Relaxed structures from a DFT study of an adlayer of CH on Ir(111)

They can include metastable forms and reference structures, such as a clean host or a free molecule. Learned potentials proposed many of the starting structures, and made any amorphous part.

A slab (C6H6Ir96), relaxed in rev-vdW-DF2 with the first 64 atoms held:
108
Lattice="10.9144 0 0 -5.4572 9.4522 0 0 0 27.5" pbc="T T F"
Ir 1.364 0.788 6
Ir 4.093 0.788 6
Ir 6.822 0.788 6
Ir 9.55 0.788 6
Ir 0 3.151 6
Ir 2.729 3.151 6
Ir 5.457 3.151 6
Ir 8.186 3.151 6
Ir -1.364 5.514 6
Ir 1.364 5.514 6
Ir 4.093 5.514 6
Ir 6.822 5.514 6
Ir -2.729 7.877 6
Ir 0 7.877 6
Ir 2.729 7.877 6
Ir 5.457 7.877 6
Ir 0 0 8.228
Ir 2.729 0 8.228
Ir 5.457 0 8.228
Ir 8.186 0 8.228
Ir -1.364 2.363 8.228
Ir 1.364 2.363 8.228
Ir 4.093 2.363 8.228
Ir 6.822 2.363 8.228
Ir -2.729 4.726 8.228
Ir 0 4.726 8.228
Ir 2.729 4.726 8.228
Ir 5.457 4.726 8.228
Ir -4.093 7.089 8.228
Ir -1.364 7.089 8.228
Ir 1.364 7.089 8.228
Ir 4.093 7.089 8.228
Ir 0 1.575 10.456
Ir 2.729 1.575 10.456
Ir 5.457 1.575 10.456
Ir 8.186 1.575 10.456
Ir -1.364 3.938 10.456
Ir 1.364 3.938 10.456
Ir 4.093 3.938 10.456
Ir 6.822 3.938 10.456
Ir -2.729 6.301 10.456
Ir 0 6.301 10.456
Ir 2.729 6.301 10.456
Ir 5.457 6.301 10.456
Ir -4.093 8.665 10.456
Ir -1.364 8.665 10.456
Ir 1.364 8.665 10.456
Ir 4.093 8.665 10.456
Ir 1.364 0.788 12.684
Ir 4.093 0.788 12.684
Ir 6.822 0.788 12.684
Ir 9.55 0.788 12.684
Ir 0 3.151 12.684
Ir 2.729 3.151 12.684
Ir 5.457 3.151 12.684
Ir 8.186 3.151 12.684
Ir -1.364 5.514 12.684
Ir 1.364 5.514 12.684
Ir 4.093 5.514 12.684
Ir 6.822 5.514 12.684
Ir -2.729 7.877 12.684
Ir 0 7.877 12.684
Ir 2.729 7.877 12.684
Ir 5.457 7.877 12.684
Ir 2.721 0.004 14.885
Ir 1.367 2.361 14.877
Ir 4.1 2.369 14.877
Ir 6.832 2.359 14.883
Ir 9.548 2.364 14.928
Ir -2.72 4.719 14.883
Ir 0.005 4.721 14.882
Ir 2.732 4.718 14.924
Ir 5.467 4.721 14.916
Ir -1.356 7.087 14.911
Ir 1.363 7.09 14.866
Ir 4.101 7.09 14.924
Ir 6.82 7.079 14.877
Ir 0.006 9.446 14.912
Ir -5.454 9.451 14.877
Ir 2.735 9.451 14.882
Ir 8.187 1.524 17.138
Ir 1.342 3.907 17.145
Ir -1.32 3.963 17.138
Ir 0.022 6.29 17.148
Ir -1.399 8.684 17.078
Ir 1.386 8.65 17.148
Ir 4.108 8.7 17.146
Ir 5.429 1.539 17.164
Ir 2.806 1.562 17.162
Ir 6.839 3.928 17.245
Ir 4.108 3.957 17.176
Ir -2.711 6.343 17.164
Ir 5.448 6.279 17.176
Ir -4.043 8.604 17.162
Ir -0.005 1.578 17.266
Ir 2.757 6.285 17.254
C 6.821 2.264 18.417
C 1.473 2.386 18.425
C -2.644 4.774 18.417
C 1.326 7.111 18.436
C 5.491 9.347 18.425
C 4.147 5.482 18.49
H 6.859 2.217 19.513
H 1.536 2.387 19.521
H -2.584 4.766 19.513
H 1.266 7.146 19.532
H 5.522 9.291 19.522
H 4.192 5.456 19.586

A slab (C8H8Ir96), relaxed in rev-vdW-DF2 with the first 64 atoms held:
112
Lattice="10.9144 0 0 -5.4572 9.4522 0 0 0 27.5" pbc="T T F"
Ir 1.364 0.788 6
Ir 4.093 0.788 6
Ir 6.822 0.788 6
Ir 9.55 0.788 6
Ir 0 3.151 6
Ir 2.729 3.151 6
Ir 5.457 3.151 6
Ir 8.186 3.151 6
Ir -1.364 5.514 6
Ir 1.364 5.514 6
Ir 4.093 5.514 6
Ir 6.822 5.514 6
Ir -2.729 7.877 6
Ir 0 7.877 6
Ir 2.729 7.877 6
Ir 5.457 7.877 6
Ir 0 0 8.228
Ir 2.729 0 8.228
Ir 5.457 0 8.228
Ir 8.186 0 8.228
Ir -1.364 2.363 8.228
Ir 1.364 2.363 8.228
Ir 4.093 2.363 8.228
Ir 6.822 2.363 8.228
Ir -2.729 4.726 8.228
Ir 0 4.726 8.228
Ir 2.729 4.726 8.228
Ir 5.457 4.726 8.228
Ir -4.093 7.089 8.228
Ir -1.364 7.089 8.228
Ir 1.364 7.089 8.228
Ir 4.093 7.089 8.228
Ir 0 1.575 10.456
Ir 2.729 1.575 10.456
Ir 5.457 1.575 10.456
Ir 8.186 1.575 10.456
Ir -1.364 3.938 10.456
Ir 1.364 3.938 10.456
Ir 4.093 3.938 10.456
Ir 6.822 3.938 10.456
Ir -2.729 6.301 10.456
Ir 0 6.301 10.456
Ir 2.729 6.301 10.456
Ir 5.457 6.301 10.456
Ir -4.093 8.665 10.456
Ir -1.364 8.665 10.456
Ir 1.364 8.665 10.456
Ir 4.093 8.665 10.456
Ir 1.364 0.788 12.684
Ir 4.093 0.788 12.684
Ir 6.822 0.788 12.684
Ir 9.55 0.788 12.684
Ir 0 3.151 12.684
Ir 2.729 3.151 12.684
Ir 5.457 3.151 12.684
Ir 8.186 3.151 12.684
Ir -1.364 5.514 12.684
Ir 1.364 5.514 12.684
Ir 4.093 5.514 12.684
Ir 6.822 5.514 12.684
Ir -2.729 7.877 12.684
Ir 0 7.877 12.684
Ir 2.729 7.877 12.684
Ir 5.457 7.877 12.684
Ir -0.004 0.006 14.874
Ir 9.553 2.347 14.919
Ir 1.366 2.365 14.899
Ir 4.09 2.359 14.899
Ir 6.83 2.369 14.865
Ir -2.709 4.734 14.927
Ir -0.001 4.724 14.878
Ir 2.733 4.728 14.867
Ir 5.467 4.723 14.892
Ir -4.092 7.087 14.868
Ir -1.365 7.084 14.877
Ir 1.359 7.066 14.906
Ir 4.108 7.1 14.925
Ir -2.734 9.442 14.93
Ir 0.014 9.449 14.926
Ir 2.72 9.45 14.873
Ir 0.036 1.582 17.129
Ir -1.346 3.914 17.139
Ir 6.826 3.928 17.134
Ir 4.109 3.975 17.138
Ir 2.748 6.314 17.143
Ir 5.476 6.268 17.14
Ir 1.407 8.625 17.137
Ir 2.769 1.556 17.17
Ir 5.432 1.599 17.25
Ir 1.388 3.897 17.242
Ir -2.728 6.291 17.24
Ir 0.009 6.332 17.233
Ir -4.11 8.668 17.231
Ir -1.335 8.705 17.244
Ir 8.181 1.603 17.261
Ir 4.082 8.66 17.256
C -0.038 4.67 18.442
C 2.816 4.768 18.425
C 0.019 0.096 18.463
C 4.066 0.83 18.526
C 6.795 2.459 18.483
C 6.755 7.037 18.458
C -1.349 7.131 18.493
C 2.658 9.411 18.473
H -0.082 4.687 19.539
H 2.846 4.808 19.522
H -0.001 0.13 19.56
H 4.033 0.847 19.622
H 6.799 2.483 19.58
H 6.717 7.05 19.555
H -1.371 7.104 19.59
H 2.617 9.416 19.57

A slab (C8H8Ir96), relaxed in rev-vdW-DF2 with the first 64 atoms held:
112
Lattice="10.9144 0 0 -5.4572 9.4522 0 0 0 27.5" pbc="T T F"
Ir 1.364 0.788 6
Ir 4.093 0.788 6
Ir 6.822 0.788 6
Ir 9.55 0.788 6
Ir 0 3.151 6
Ir 2.729 3.151 6
Ir 5.457 3.151 6
Ir 8.186 3.151 6
Ir -1.364 5.514 6
Ir 1.364 5.514 6
Ir 4.093 5.514 6
Ir 6.822 5.514 6
Ir -2.729 7.877 6
Ir 0 7.877 6
Ir 2.729 7.877 6
Ir 5.457 7.877 6
Ir 0 0 8.228
Ir 2.729 0 8.228
Ir 5.457 0 8.228
Ir 8.186 0 8.228
Ir -1.364 2.363 8.228
Ir 1.364 2.363 8.228
Ir 4.093 2.363 8.228
Ir 6.822 2.363 8.228
Ir -2.729 4.726 8.228
Ir 0 4.726 8.228
Ir 2.729 4.726 8.228
Ir 5.457 4.726 8.228
Ir -4.093 7.089 8.228
Ir -1.364 7.089 8.228
Ir 1.364 7.089 8.228
Ir 4.093 7.089 8.228
Ir 0 1.575 10.456
Ir 2.729 1.575 10.456
Ir 5.457 1.575 10.456
Ir 8.186 1.575 10.456
Ir -1.364 3.938 10.456
Ir 1.364 3.938 10.456
Ir 4.093 3.938 10.456
Ir 6.822 3.938 10.456
Ir -2.729 6.301 10.456
Ir 0 6.301 10.456
Ir 2.729 6.301 10.456
Ir 5.457 6.301 10.456
Ir -4.093 8.665 10.456
Ir -1.364 8.665 10.456
Ir 1.364 8.665 10.456
Ir 4.093 8.665 10.456
Ir 1.364 0.788 12.684
Ir 4.093 0.788 12.684
Ir 6.822 0.788 12.684
Ir 9.55 0.788 12.684
Ir 0 3.151 12.684
Ir 2.729 3.151 12.684
Ir 5.457 3.151 12.684
Ir 8.186 3.151 12.684
Ir -1.364 5.514 12.684
Ir 1.364 5.514 12.684
Ir 4.093 5.514 12.684
Ir 6.822 5.514 12.684
Ir -2.729 7.877 12.684
Ir 0 7.877 12.684
Ir 2.729 7.877 12.684
Ir 5.457 7.877 12.684
Ir 10.904 0.002 14.874
Ir 1.378 2.354 14.892
Ir 4.112 2.354 14.91
Ir 6.831 2.357 14.884
Ir 9.539 2.368 14.899
Ir -2.719 4.718 14.885
Ir -0.001 4.733 14.858
Ir 2.73 4.728 14.923
Ir 5.476 4.72 14.903
Ir -4.087 7.089 14.907
Ir -1.354 7.089 14.93
Ir 1.354 7.089 14.871
Ir 4.106 7.086 14.902
Ir -2.727 9.443 14.897
Ir 0.005 9.449 14.887
Ir 2.713 9.439 14.918
Ir 2.753 1.639 17.128
Ir 8.216 1.554 17.135
Ir 0.078 6.247 17.128
Ir 5.414 6.246 17.13
Ir 4.122 8.687 17.137
Ir -0.014 1.587 17.173
Ir 5.464 1.575 17.223
Ir 1.323 3.876 17.192
Ir -1.287 3.954 17.156
Ir 6.849 3.952 17.23
Ir -2.715 6.334 17.219
Ir -4.08 8.659 17.236
Ir -1.407 8.67 17.221
Ir 4.068 3.95 17.32
Ir 2.77 6.329 17.253
Ir 1.378 8.642 17.253
C 10.872 0.035 18.446
C 6.9 2.335 18.43
C -2.628 4.74 18.443
C 2.632 3.091 18.495
C 4.149 5.582 18.533
C 1.34 7.014 18.483
C -2.737 7.878 18.535
C -0.046 9.449 18.478
H 10.818 0.064 19.543
H 6.973 2.287 19.525
H -2.586 4.687 19.539
H 2.581 3.063 19.591
H 4.172 5.622 19.628
H 1.268 7.004 19.578
H -2.73 7.876 19.631
H -0.025 9.437 19.576

A slab (C8H8Ir96), relaxed in rev-vdW-DF2 with the first 64 atoms held:
112
Lattice="10.9144 0 0 -5.4572 9.4522 0 0 0 27.5" pbc="T T F"
Ir 1.364 0.788 6
Ir 4.093 0.788 6
Ir 6.822 0.788 6
Ir 9.55 0.788 6
Ir 0 3.151 6
Ir 2.729 3.151 6
Ir 5.457 3.151 6
Ir 8.186 3.151 6
Ir -1.364 5.514 6
Ir 1.364 5.514 6
Ir 4.093 5.514 6
Ir 6.822 5.514 6
Ir -2.729 7.877 6
Ir 0 7.877 6
Ir 2.729 7.877 6
Ir 5.457 7.877 6
Ir 0 0 8.228
Ir 2.729 0 8.228
Ir 5.457 0 8.228
Ir 8.186 0 8.228
Ir -1.364 2.363 8.228
Ir 1.364 2.363 8.228
Ir 4.093 2.363 8.228
Ir 6.822 2.363 8.228
Ir -2.729 4.726 8.228
Ir 0 4.726 8.228
Ir 2.729 4.726 8.228
Ir 5.457 4.726 8.228
Ir -4.093 7.089 8.228
Ir -1.364 7.089 8.228
Ir 1.364 7.089 8.228
Ir 4.093 7.089 8.228
Ir 0 1.575 10.456
Ir 2.729 1.575 10.456
Ir 5.457 1.575 10.456
Ir 8.186 1.575 10.456
Ir -1.364 3.938 10.456
Ir 1.364 3.938 10.456
Ir 4.093 3.938 10.456
Ir 6.822 3.938 10.456
Ir -2.729 6.301 10.456
Ir 0 6.301 10.456
Ir 2.729 6.301 10.456
Ir 5.457 6.301 10.456
Ir -4.093 8.665 10.456
Ir -1.364 8.665 10.456
Ir 1.364 8.665 10.456
Ir 4.093 8.665 10.456
Ir 1.364 0.788 12.684
Ir 4.093 0.788 12.684
Ir 6.822 0.788 12.684
Ir 9.55 0.788 12.684
Ir 0 3.151 12.684
Ir 2.729 3.151 12.684
Ir 5.457 3.151 12.684
Ir 8.186 3.151 12.684
Ir -1.364 5.514 12.684
Ir 1.364 5.514 12.684
Ir 4.093 5.514 12.684
Ir 6.822 5.514 12.684
Ir -2.729 7.877 12.684
Ir 0 7.877 12.684
Ir 2.729 7.877 12.684
Ir 5.457 7.877 12.684
Ir 0.009 -0.001 14.864
Ir 5.463 0.009 14.913
Ir 8.193 0.016 14.922
Ir 1.371 2.357 14.936
Ir 4.091 2.361 14.881
Ir 6.819 2.363 14.874
Ir 9.547 2.365 14.875
Ir -2.721 4.713 14.933
Ir 0.004 4.726 14.864
Ir 2.718 4.716 14.874
Ir 5.445 4.715 14.917
Ir -1.355 7.091 14.865
Ir 1.367 7.097 14.92
Ir 4.096 7.087 14.911
Ir 6.818 7.089 14.908
Ir -2.722 9.443 14.88
Ir 2.749 1.518 17.133
Ir -1.283 3.919 17.137
Ir 1.358 3.982 17.128
Ir -0.039 6.274 17.141
Ir -1.352 8.647 17.13
Ir -4.093 8.693 17.131
Ir 5.476 1.53 17.236
Ir 8.187 1.597 17.231
Ir 4.07 3.942 17.242
Ir 2.739 6.32 17.238
Ir 5.531 6.255 17.154
Ir 1.416 8.648 17.171
Ir 4.099 8.624 17.242
Ir 0.042 1.569 17.254
Ir 6.822 3.961 17.263
Ir -2.735 6.296 17.258
C 4.031 2.294 18.443
C -1.305 7.122 18.443
C -1.321 2.435 18.461
C 6.822 2.363 18.501
C 2.654 4.727 18.469
C 6.809 5.537 18.535
C 2.705 7.892 18.519
C -5.391 9.381 18.475
H 3.99 2.299 19.54
H -1.239 7.156 19.538
H 6.826 2.37 19.598
H -1.363 2.467 19.558
H 2.609 4.668 19.564
H 6.766 5.562 19.63
H 2.678 7.906 19.616
H -5.36 9.362 19.572

A slab (C8H8Ir96), relaxed in rev-vdW-DF2 with the first 64 atoms held:
112
Lattice="10.9144 0 0 -5.4572 9.4522 0 0 0 27.5" pbc="T T F"
Ir 1.364 0.788 6
Ir 4.093 0.788 6
Ir 6.822 0.788 6
Ir 9.55 0.788 6
Ir 0 3.151 6
Ir 2.729 3.151 6
Ir 5.457 3.151 6
Ir 8.186 3.151 6
Ir -1.364 5.514 6
Ir 1.364 5.514 6
Ir 4.093 5.514 6
Ir 6.822 5.514 6
Ir -2.729 7.877 6
Ir 0 7.877 6
Ir 2.729 7.877 6
Ir 5.457 7.877 6
Ir 0 0 8.228
Ir 2.729 0 8.228
Ir 5.457 0 8.228
Ir 8.186 0 8.228
Ir -1.364 2.363 8.228
Ir 1.364 2.363 8.228
Ir 4.093 2.363 8.228
Ir 6.822 2.363 8.228
Ir -2.729 4.726 8.228
Ir 0 4.726 8.228
Ir 2.729 4.726 8.228
Ir 5.457 4.726 8.228
Ir -4.093 7.089 8.228
Ir -1.364 7.089 8.228
Ir 1.364 7.089 8.228
Ir 4.093 7.089 8.228
Ir 0 1.575 10.456
Ir 2.729 1.575 10.456
Ir 5.457 1.575 10.456
Ir 8.186 1.575 10.456
Ir -1.364 3.938 10.456
Ir 1.364 3.938 10.456
Ir 4.093 3.938 10.456
Ir 6.822 3.938 10.456
Ir -2.729 6.301 10.456
Ir 0 6.301 10.456
Ir 2.729 6.301 10.456
Ir 5.457 6.301 10.456
Ir -4.093 8.665 10.456
Ir -1.364 8.665 10.456
Ir 1.364 8.665 10.456
Ir 4.093 8.665 10.456
Ir 1.364 0.788 12.684
Ir 4.093 0.788 12.684
Ir 6.822 0.788 12.684
Ir 9.55 0.788 12.684
Ir 0 3.151 12.684
Ir 2.729 3.151 12.684
Ir 5.457 3.151 12.684
Ir 8.186 3.151 12.684
Ir -1.364 5.514 12.684
Ir 1.364 5.514 12.684
Ir 4.093 5.514 12.684
Ir 6.822 5.514 12.684
Ir -2.729 7.877 12.684
Ir 0 7.877 12.684
Ir 2.729 7.877 12.684
Ir 5.457 7.877 12.684
Ir 0.011 0.002 14.873
Ir 5.455 0.002 14.891
Ir 8.198 0.001 14.916
Ir 1.37 2.361 14.93
Ir 4.088 2.355 14.886
Ir 6.816 2.352 14.884
Ir 9.542 2.357 14.871
Ir 0.005 4.719 14.862
Ir 2.717 4.719 14.88
Ir 5.449 4.716 14.908
Ir 8.183 4.72 14.923
Ir -4.094 7.098 14.91
Ir -1.344 7.082 14.868
Ir 1.363 7.095 14.926
Ir 4.092 7.087 14.899
Ir -2.706 9.445 14.909
Ir 2.732 1.545 17.139
Ir 8.181 1.623 17.131
Ir 1.354 3.979 17.128
Ir -0.053 6.251 17.128
Ir -4.093 8.696 17.141
Ir 5.505 1.585 17.228
Ir -1.305 3.915 17.153
Ir 6.826 3.946 17.173
Ir 4.089 3.952 17.242
Ir 2.737 6.325 17.23
Ir 5.522 6.264 17.157
Ir -1.362 8.638 17.247
Ir 4.112 8.618 17.237
Ir 1.432 8.666 17.234
Ir 0.029 1.573 17.273
Ir -2.747 6.286 17.252
C 4.044 2.331 18.435
C 9.491 2.403 18.442
C 2.653 4.732 18.461
C 6.791 5.46 18.493
C -1.331 7.012 18.475
C 2.761 7.87 18.544
C -5.392 9.391 18.486
C 0.058 9.443 18.477
H 3.986 2.285 19.531
H 9.426 2.406 19.538
H 2.611 4.673 19.556
H 6.745 5.437 19.588
H -1.247 7.001 19.57
H 2.762 7.867 19.64
H -5.37 9.368 19.583
H 0.031 9.439 19.574

A slab (C10H10Ir96), relaxed in rev-vdW-DF2 with the first 64 atoms held:
116
Lattice="10.9144 0 0 -5.4572 9.4522 0 0 0 27.5" pbc="T T F"
Ir 1.364 0.788 6
Ir 4.093 0.788 6
Ir 6.822 0.788 6
Ir 9.55 0.788 6
Ir 0 3.151 6
Ir 2.729 3.151 6
Ir 5.457 3.151 6
Ir 8.186 3.151 6
Ir -1.364 5.514 6
Ir 1.364 5.514 6
Ir 4.093 5.514 6
Ir 6.822 5.514 6
Ir -2.729 7.877 6
Ir 0 7.877 6
Ir 2.729 7.877 6
Ir 5.457 7.877 6
Ir 0 0 8.228
Ir 2.729 0 8.228
Ir 5.457 0 8.228
Ir 8.186 0 8.228
Ir -1.364 2.363 8.228
Ir 1.364 2.363 8.228
Ir 4.093 2.363 8.228
Ir 6.822 2.363 8.228
Ir -2.729 4.726 8.228
Ir 0 4.726 8.228
Ir 2.729 4.726 8.228
Ir 5.457 4.726 8.228
Ir -4.093 7.089 8.228
Ir -1.364 7.089 8.228
Ir 1.364 7.089 8.228
Ir 4.093 7.089 8.228
Ir 0 1.575 10.456
Ir 2.729 1.575 10.456
Ir 5.457 1.575 10.456
Ir 8.186 1.575 10.456
Ir -1.364 3.938 10.456
Ir 1.364 3.938 10.456
Ir 4.093 3.938 10.456
Ir 6.822 3.938 10.456
Ir -2.729 6.301 10.456
Ir 0 6.301 10.456
Ir 2.729 6.301 10.456
Ir 5.457 6.301 10.456
Ir -4.093 8.665 10.456
Ir -1.364 8.665 10.456
Ir 1.364 8.665 10.456
Ir 4.093 8.665 10.456
Ir 1.364 0.788 12.684
Ir 4.093 0.788 12.684
Ir 6.822 0.788 12.684
Ir 9.55 0.788 12.684
Ir 0 3.151 12.684
Ir 2.729 3.151 12.684
Ir 5.457 3.151 12.684
Ir 8.186 3.151 12.684
Ir -1.364 5.514 12.684
Ir 1.364 5.514 12.684
Ir 4.093 5.514 12.684
Ir 6.822 5.514 12.684
Ir -2.729 7.877 12.684
Ir 0 7.877 12.684
Ir 2.729 7.877 12.684
Ir 5.457 7.877 12.684
Ir 6.842 2.349 14.931
Ir -1.361 2.361 14.864
Ir 1.368 2.38 14.919
Ir 4.108 2.358 14.887
Ir -2.707 4.716 14.931
Ir 0.001 4.732 14.876
Ir 2.733 4.733 14.87
Ir 5.46 4.725 14.919
Ir -4.08 7.079 14.887
Ir -1.354 7.084 14.871
Ir 4.089 7.082 14.87
Ir -2.719 9.447 14.911
Ir 0.009 9.446 14.871
Ir 2.724 9.448 14.876
Ir 5.444 9.44 14.919
Ir 1.375 7.083 14.979
Ir 2.679 1.549 17.159
Ir 5.448 1.605 17.208
Ir 8.219 1.582 17.206
Ir -1.354 3.906 17.206
Ir 4.088 3.872 17.237
Ir 1.392 3.957 17.202
Ir -2.759 6.295 17.208
Ir -0.016 6.307 17.212
Ir 2.778 6.273 17.24
Ir 5.513 6.34 17.236
Ir 4.091 8.631 17.202
Ir -4.094 8.721 17.158
Ir -1.373 8.669 17.206
Ir 1.352 8.676 17.212
Ir 0.035 1.555 17.268
Ir 6.79 3.957 17.305
C 5.419 0.042 18.47
C 1.42 0.755 18.509
C -1.353 2.357 18.497
C 5.425 3.106 18.545
C 0.003 4.728 18.457
C 2.756 4.675 18.5
C 6.844 5.564 18.545
C -1.42 7.101 18.47
C 4.151 7.092 18.5
C 2.729 9.449 18.457
H 5.443 0.026 19.567
H 1.472 0.726 19.605
H -1.355 2.357 19.594
H 5.395 3.099 19.642
H 0.009 4.72 19.555
H 2.738 4.69 19.598
H 6.835 5.593 19.642
H -1.394 7.089 19.567
H 4.13 7.098 19.598
H 2.739 9.447 19.555

A slab (C10H10Ir96), relaxed in rev-vdW-DF2 with the first 64 atoms held:
116
Lattice="10.9144 0 0 -5.4572 9.4522 0 0 0 27.5" pbc="T T F"
Ir 1.364 0.788 6
Ir 4.093 0.788 6
Ir 6.822 0.788 6
Ir 9.55 0.788 6
Ir 0 3.151 6
Ir 2.729 3.151 6
Ir 5.457 3.151 6
Ir 8.186 3.151 6
Ir -1.364 5.514 6
Ir 1.364 5.514 6
Ir 4.093 5.514 6
Ir 6.822 5.514 6
Ir -2.729 7.877 6
Ir 0 7.877 6
Ir 2.729 7.877 6
Ir 5.457 7.877 6
Ir 0 0 8.228
Ir 2.729 0 8.228
Ir 5.457 0 8.228
Ir 8.186 0 8.228
Ir -1.364 2.363 8.228
Ir 1.364 2.363 8.228
Ir 4.093 2.363 8.228
Ir 6.822 2.363 8.228
Ir -2.729 4.726 8.228
Ir 0 4.726 8.228
Ir 2.729 4.726 8.228
Ir 5.457 4.726 8.228
Ir -4.093 7.089 8.228
Ir -1.364 7.089 8.228
Ir 1.364 7.089 8.228
Ir 4.093 7.089 8.228
Ir 0 1.575 10.456
Ir 2.729 1.575 10.456
Ir 5.457 1.575 10.456
Ir 8.186 1.575 10.456
Ir -1.364 3.938 10.456
Ir 1.364 3.938 10.456
Ir 4.093 3.938 10.456
Ir 6.822 3.938 10.456
Ir -2.729 6.301 10.456
Ir 0 6.301 10.456
Ir 2.729 6.301 10.456
Ir 5.457 6.301 10.456
Ir -4.093 8.665 10.456
Ir -1.364 8.665 10.456
Ir 1.364 8.665 10.456
Ir 4.093 8.665 10.456
Ir 1.364 0.788 12.684
Ir 4.093 0.788 12.684
Ir 6.822 0.788 12.684
Ir 9.55 0.788 12.684
Ir 0 3.151 12.684
Ir 2.729 3.151 12.684
Ir 5.457 3.151 12.684
Ir 8.186 3.151 12.684
Ir -1.364 5.514 12.684
Ir 1.364 5.514 12.684
Ir 4.093 5.514 12.684
Ir 6.822 5.514 12.684
Ir -2.729 7.877 12.684
Ir 0 7.877 12.684
Ir 2.729 7.877 12.684
Ir 5.457 7.877 12.684
Ir 8.183 0.002 14.874
Ir 6.844 2.344 14.932
Ir -1.362 2.362 14.868
Ir 1.375 2.376 14.908
Ir 4.102 2.358 14.896
Ir -2.708 4.714 14.927
Ir -0.002 4.728 14.88
Ir 2.73 4.744 14.867
Ir 5.461 4.716 14.913
Ir -4.08 7.083 14.897
Ir -1.359 7.088 14.867
Ir 1.359 7.093 14.945
Ir 4.093 7.082 14.891
Ir -2.717 9.446 14.914
Ir 0.006 9.446 14.875
Ir 5.45 9.451 14.913
Ir 2.679 1.533 17.125
Ir 2.763 6.261 17.119
Ir 5.444 1.605 17.203
Ir 8.226 1.559 17.217
Ir -1.358 3.907 17.207
Ir 4.097 3.906 17.237
Ir 1.405 3.952 17.222
Ir -2.738 6.283 17.213
Ir -0.004 6.305 17.212
Ir 4.082 8.593 17.221
Ir -1.375 8.661 17.201
Ir 1.373 8.654 17.21
Ir 0.038 1.596 17.259
Ir 6.786 3.947 17.281
Ir 5.507 6.339 17.278
Ir -4.125 8.713 17.316
C 5.429 0.035 18.456
C 1.429 0.88 18.539
C -1.36 2.357 18.499
C 5.42 3.106 18.538
C 0.01 4.726 18.459
C 2.777 4.784 18.477
C 6.884 5.517 18.539
C -1.403 7.095 18.469
C 2.741 9.406 18.477
C 5.404 7.893 18.557
H 5.457 0.019 19.553
H 1.454 0.907 19.635
H -1.349 2.36 19.597
H 5.405 3.107 19.635
H 0.007 4.725 19.557
H 2.736 4.833 19.573
H 6.88 5.552 19.635
H -1.374 7.077 19.566
H 2.739 9.43 19.574
H 5.39 7.903 19.654

A slab (C10H10Ir96), relaxed in rev-vdW-DF2 with the first 64 atoms held:
116
Lattice="10.9144 0 0 -5.4572 9.4522 0 0 0 27.5" pbc="T T F"
Ir 1.364 0.788 6
Ir 4.093 0.788 6
Ir 6.822 0.788 6
Ir 9.55 0.788 6
Ir 0 3.151 6
Ir 2.729 3.151 6
Ir 5.457 3.151 6
Ir 8.186 3.151 6
Ir -1.364 5.514 6
Ir 1.364 5.514 6
Ir 4.093 5.514 6
Ir 6.822 5.514 6
Ir -2.729 7.877 6
Ir 0 7.877 6
Ir 2.729 7.877 6
Ir 5.457 7.877 6
Ir 0 0 8.228
Ir 2.729 0 8.228
Ir 5.457 0 8.228
Ir 8.186 0 8.228
Ir -1.364 2.363 8.228
Ir 1.364 2.363 8.228
Ir 4.093 2.363 8.228
Ir 6.822 2.363 8.228
Ir -2.729 4.726 8.228
Ir 0 4.726 8.228
Ir 2.729 4.726 8.228
Ir 5.457 4.726 8.228
Ir -4.093 7.089 8.228
Ir -1.364 7.089 8.228
Ir 1.364 7.089 8.228
Ir 4.093 7.089 8.228
Ir 0 1.575 10.456
Ir 2.729 1.575 10.456
Ir 5.457 1.575 10.456
Ir 8.186 1.575 10.456
Ir -1.364 3.938 10.456
Ir 1.364 3.938 10.456
Ir 4.093 3.938 10.456
Ir 6.822 3.938 10.456
Ir -2.729 6.301 10.456
Ir 0 6.301 10.456
Ir 2.729 6.301 10.456
Ir 5.457 6.301 10.456
Ir -4.093 8.665 10.456
Ir -1.364 8.665 10.456
Ir 1.364 8.665 10.456
Ir 4.093 8.665 10.456
Ir 1.364 0.788 12.684
Ir 4.093 0.788 12.684
Ir 6.822 0.788 12.684
Ir 9.55 0.788 12.684
Ir 0 3.151 12.684
Ir 2.729 3.151 12.684
Ir 5.457 3.151 12.684
Ir 8.186 3.151 12.684
Ir -1.364 5.514 12.684
Ir 1.364 5.514 12.684
Ir 4.093 5.514 12.684
Ir 6.822 5.514 12.684
Ir -2.729 7.877 12.684
Ir 0 7.877 12.684
Ir 2.729 7.877 12.684
Ir 5.457 7.877 12.684
Ir 0.002 0.009 14.864
Ir 2.731 -0.001 14.877
Ir 5.446 0.007 14.936
Ir 8.185 0.011 14.923
Ir -1.361 2.36 14.871
Ir 4.095 2.361 14.877
Ir 6.82 2.361 14.862
Ir -2.708 4.715 14.943
Ir 0.004 4.725 14.871
Ir 2.722 4.72 14.864
Ir 5.449 4.717 14.915
Ir -4.089 7.101 14.915
Ir -1.364 7.092 14.862
Ir 1.354 7.084 14.923
Ir 4.097 7.087 14.906
Ir 1.369 2.36 14.975
Ir 0.006 1.537 17.224
Ir 2.753 1.561 17.202
Ir 5.498 1.552 17.214
Ir 8.181 1.579 17.215
Ir -1.31 3.907 17.207
Ir 1.401 3.953 17.224
Ir 4.096 3.952 17.203
Ir -0.006 6.304 17.215
Ir 2.767 6.328 17.234
Ir 5.542 6.252 17.151
Ir -1.323 8.641 17.214
Ir 1.419 8.633 17.17
Ir 4.089 8.618 17.234
Ir -4.103 8.655 17.203
Ir 6.834 3.958 17.264
Ir -2.739 6.28 17.264
C 9.56 2.342 18.473
C 4.114 2.364 18.451
C 6.833 2.356 18.497
C 0.023 4.728 18.473
C 2.779 4.769 18.49
C 6.802 5.525 18.543
C -1.352 7.082 18.497
C 2.71 7.888 18.526
C -2.719 9.433 18.451
C 5.445 9.387 18.491
H 4.118 2.369 19.549
H -2.721 9.428 19.549
H 9.554 2.345 19.571
H 6.836 2.353 19.594
H 0.018 4.732 19.571
H 2.765 4.742 19.587
H 6.764 5.548 19.639
H -1.348 7.082 19.594
H 2.7 7.894 19.623
H 5.462 9.412 19.587
